Tetragonal CaLaCo4P4 from first principles

The starting structure is a guess, made by putting other elements into another crystal's structure, and relaxing or resizing it with learned potentials.

How was it computed?
r2SCAN: meta-GGA DFT (our DFT code), gave the structure
HSE06: hybrid DFT (our DFT code), at the r2SCAN geometry
PBEsol: plane-wave DFT (our DFT code), relaxed for itself

Computing times, on virtual CPUs of a shared AMD EPYC server
Method | k-points | One run
r2SCAN (our DFT code) | 8×8×3 | 79 s on 1 CPU
r2SCAN (VASP) | 8×8×3 | not given
PBEsol (our DFT code) | 8×8×3 | 67 s on 1 CPU
r2SCAN+SOC (VASP) | 8×8×3 | not given
rMS-RPBEl (VASP) | 8×8×3 | not given
r2SCAN (our DFT code, second run) | 8×8×3 | 47 s on 1 CPU
HSE06 (our DFT code) | 8×8×3 | 57 s on 8 CPUs
HSEsol (our DFT code) | 8×8×3 | 58 s on 8 CPUs
PBEsol+DMFT (w2dynamics) | 10×10×4 | not given
One run is the wall time to compute the 10-atom cell from scratch, at fixed geometry with those k-points, plus any analysis of its bands, orbitals and charges, which differs between methods. DMFT's k-points and times are for primitive cells, which can have fewer atoms, and one run covers its bands and all the iterations of its loop.

r2SCAN tends to overstate a metal's moments. The formation energy's elemental references include orthorhombic P. HSE06 tends to make a metal's bands too wide and its moments too large, so a GGA is often nearer to measurement. Bulk CaLaCo4P4 was computed with parallel spins. At its relaxed geometry under PBEsol, one antiparallel start ends within 15 meV per magnetic atom, so the true order is left open. That test may not hold for r2SCAN, which finds much larger moments.

What does the calculation predict?
Formation energy (eV/atom): r2SCAN gives −0.946, PBEsol gives −1.017
Spin moment per atom (μB): r2SCAN gives 0.30, HSE06 gives 0.36, PBEsol gives 0.20
Volume per atom (Å³): r2SCAN gives 15.00, PBEsol gives 14.44
Bulk modulus (GPa): PBEsol gives 124

It has no band gap in r2SCAN. It has none in HSE06 or HSEsol either. The machine-learned potential SevenNet-0 disagrees on the bulk modulus, giving 89 GPa. Dynamical mean-field theory (PBEsol+DMFT in w2dynamics; U = 7.3 eV and J = 0.88 eV on Co d; a static U of 2 eV on P p; no 4f states) describes the paramagnet at 600 K. Such results depend on U and J, and some true Mott insulators stay metals. The paramagnet is a Fermi liquid. It has a mass enhancement of 1.6 and no large unscreened d moment.

What is known of its stability?
At 0 K, PBEsol finds no imaginary vibration at the zone centre.

Where are the atoms?
data_CaLaCo4P4
_symmetry_space_group_name_H-M 'P4/mmm'
_symmetry_Int_Tables_number 123
_cell_length_a 3.834
_cell_length_b 3.834
_cell_length_c 10.204
_cell_angle_alpha 90
_cell_angle_beta 90
_cell_angle_gamma 90
loop_
_atom_site_label
_atom_site_fract_x
_atom_site_fract_y
_atom_site_fract_z
P1 0 0 0.3407
P2 0.5 0.5 0.1256
Ca1 0 0 0
Co1 0 0.5 0.2334
La1 0.5 0.5 0.5